Relaxed structures from a DFT study of these cases:
- the reaction Hf* + PEt3(g) → Hf(PEt3)* at a top Hf atom (originally bonded to 4 O and 3 Cl) on chlorinated monoclinic HfO2(-111), with 9.2 Cl per nm²
- the reaction Hf(PEt3)* + 4 Cl* → Hf vacancy + HfCl4(PEt3)(g) at a top Hf atom (originally bonded to 4 O and 3 Cl) on chlorinated monoclinic HfO2(-111), with 9.2 Cl per nm²
- the reaction Hf* + 4 Cl* → Hf vacancy + HfCl4(g) at a top Hf atom (originally bonded to 4 O and 3 Cl) on chlorinated monoclinic HfO2(-111), with 9.2 Cl per nm²
- the reaction Hf* + 4 Cl* + PEt3(g) → Hf vacancy + HfCl4(PEt3)(g) at a top Hf atom (originally bonded to 4 O and 3 Cl) on chlorinated monoclinic HfO2(-111), with 9.2 Cl per nm²
- a top Hf atom (originally bonded to 4 O and 3 Cl) carrying 1 PEt3 on chlorinated monoclinic HfO2(-111), with 9.2 Cl per nm²

They can include metastable forms and reference structures, such as a clean host or a free molecule. Learned potentials proposed many of the starting structures, and made any amorphous part.

A slab (C6Cl24H15Hf36O60P), relaxed in r2SCAN+rVV10 with the first 42 atoms held:
142
Lattice="11.8704 0 0 -4.9449 11.0328 0 0 0 30" pbc="T T F"
Cl 4.511 2.11 6
Cl -1.092 5.788 6.001
Cl 5.171 9.465 6
Cl -0.351 2.509 6.469
Cl 5.913 6.187 6.468
Cl 0.31 9.863 6.469
Cl 7.944 3.608 6.684
Cl 2.34 7.286 6.684
Cl -3.265 10.963 6.684
Cl 7.888 0.628 6.99
Cl 2.283 4.305 6.99
Cl -3.322 7.982 6.99
O 10.39 0.469 8.192
Hf 9.594 2.335 8.177
O 4.785 4.146 8.191
Hf 3.989 6.012 8.177
O -0.821 7.824 8.192
Hf -1.616 9.69 8.177
Hf 3.752 2.41 8.281
Hf -1.853 6.087 8.281
Hf 4.413 9.765 8.281
O 4.139 0.48 8.472
O -1.466 4.158 8.473
O 4.799 7.835 8.473
Hf 6.124 0.074 8.667
Hf 0.519 3.752 8.666
Hf 6.784 7.429 8.666
O 1.78 2.051 8.759
O 8.045 5.729 8.76
O 2.44 9.406 8.759
Hf 0.452 0.42 8.874
Hf 6.717 4.098 8.874
Hf 1.112 7.775 8.874
O 5.896 2.092 9.122
O 0.29 5.77 9.121
O 6.556 9.447 9.121
O -0.585 2.196 9.509
O 5.681 5.873 9.509
O 0.076 9.551 9.509
O 8.383 2.891 9.671
O 2.777 6.569 9.671
O -2.828 10.246 9.671
O 3.765 2.912 10.353
O -1.872 6.593 10.418
O 4.451 10.285 10.411
O 6.625 0.183 10.731
O 0.997 3.867 10.732
O 7.282 7.552 10.764
O 0.229 0.267 10.996
O 6.489 3.971 10.966
O 0.887 7.652 10.992
Hf 5.47 1.999 11.225
Hf -0.2 5.715 11.288
Hf 6.103 9.371 11.309
O 4.848 7.764 11.414
O 4.21 0.4 11.499
O -1.421 4.082 11.5
Hf -0.272 2.288 11.598
Hf 5.99 5.967 11.56
Hf 0.388 9.646 11.644
Hf 8.505 3.492 11.73
Hf 2.92 7.194 11.711
Hf -2.676 10.808 11.681
O 4.051 5.374 11.825
O -1.554 9.036 11.831
O 9.68 1.688 11.878
Hf 2.788 3.774 11.902
Hf 8.402 0.089 11.967
Hf -2.791 7.399 12.056
O 1.781 1.812 12.274
O 2.444 9.214 12.277
O 7.942 5.513 12.369
O 7.229 1.941 12.452
O 1.6 5.609 12.473
O -3.959 9.266 12.581
O 4.5 2.863 12.783
O -1.104 6.537 12.923
O 5.158 10.147 12.966
O -0.121 2.787 13.588
O 0.497 10.015 13.67
O 8.835 3.577 13.845
O 3.076 7.315 13.795
O -2.332 10.989 13.801
O 2.526 3.739 14.017
Cl 5.744 6.636 13.951
O 8.037 0.032 14.07
O -3.22 7.311 14.231
Hf 1.524 1.703 14.401
Hf 1.941 5.73 14.531
Hf 2.199 9.047 14.451
O 0.219 0.133 14.607
O 6.456 3.795 14.598
Hf 7.813 5.356 14.639
Hf 7.6 1.995 14.668
Hf 4.538 3.141 14.732
Hf -3.454 9.362 14.671
O 5.634 1.378 14.837
Hf 5.126 10.739 14.945
Hf -1.256 3.536 15.045
O 0.133 5.109 14.974
O 0.923 7.513 14.972
O -1.489 8.936 14.97
Hf -1.077 6.922 15.106
Hf -0.706 10.901 15.124
O 9.699 1.648 15.159
O 3.279 1.728 15.454
O -2.259 5.222 15.513
O 3.664 9.465 15.896
Cl 6.466 8.735 16.026
Cl 3.721 5.078 16.242
Cl 0.482 2.623 16.613
Cl 0.923 9.962 16.779
Cl 7.058 5.696 16.892
Cl -2.677 10.527 16.886
Cl 7.527 2.203 17.077
Cl -1.05 7.115 17.498
Cl 10.278 0.168 17.677
Hf 3.41 9.693 17.942
Cl 2.732 7.455 18.232
H 7.64 8.818 18.577
H 5.8 7.027 18.819
H 8.224 7.228 19.022
C 7.619 8.066 19.365
Cl 2.23 10.872 19.604
C 6.2 7.591 19.665
P 4.992 8.926 20.03
H 6.717 10.571 20.115
H -3.772 8.491 20.247
H 6.2 6.907 20.519
H 9.653 0.939 20.584
C 5.983 10.232 20.85
H 3.54 7.293 20.953
C 10.128 0.379 21.389
C 3.936 8.226 21.361
H 3.081 8.893 21.483
H 6.546 9.742 21.65
H 10.791 1.059 21.927
H 9.342 0.062 22.075
H 5.535 7.372 22.582
C 4.64 7.987 22.692
H 4.935 8.924 23.167
H 3.969 7.468 23.378

A molecule (C6Cl4H15HfP), relaxed in r2SCAN+rVV10:
27
C6Cl4H15HfP
Hf 0.29 -1.775 2.358
Cl -2.055 -1.847 2.24
Cl 0.529 -3.086 4.291
Cl 1.403 0.136 3.138
Cl 1.462 -3.124 0.853
P -0.127 -0.15 0.118
C 1.284 0.897 -0.403
C 2.538 0.104 -0.755
C -0.583 -1.13 -1.364
C -0.82 -0.351 -2.653
C -1.501 1.053 0.287
C -1.412 1.926 1.535
H 1.487 1.569 0.434
H 0.96 1.517 -1.244
H 3.339 0.778 -1.062
H 2.893 -0.473 0.099
H 2.359 -0.595 -1.574
H 0.207 -1.873 -1.496
H -1.476 -1.693 -1.076
H -1.628 0.374 -2.549
H -1.094 -1.033 -3.459
H 0.076 0.185 -2.969
H -1.523 1.671 -0.615
H -2.422 0.464 0.301
H -1.464 1.325 2.443
H -0.483 2.496 1.567
H -2.239 2.636 1.556

A molecule (C6Cl4H15HfP), relaxed in r2SCAN+rVV10:
27
C6Cl4H15HfP
Hf 1.207 -1.803 -1.701
Cl -0.528 -1.195 -3.134
Cl 2.919 -0.218 -1.452
Cl 2.373 -3.275 -3.107
Cl 0.707 -3.38 -0.029
P -0.029 -0.177 0.219
C 0.101 1.643 0.003
C -0.072 2.136 -1.431
C 0.641 -0.434 1.912
C 2.159 -0.395 2.035
C -1.811 -0.509 0.536
C -2.795 0.077 -0.471
H -0.625 2.111 0.677
H 1.095 1.914 0.369
H -0.005 3.225 -1.465
H -1.032 1.845 -1.854
H 0.709 1.733 -2.076
H 0.26 -1.405 2.238
H 0.177 0.325 2.551
H 2.622 -1.212 1.483
H 2.451 -0.491 3.082
H 2.578 0.538 1.656
H -2.028 -0.13 1.541
H -1.907 -1.597 0.582
H -2.772 1.167 -0.461
H -3.81 -0.232 -0.22
H -2.583 -0.259 -1.485
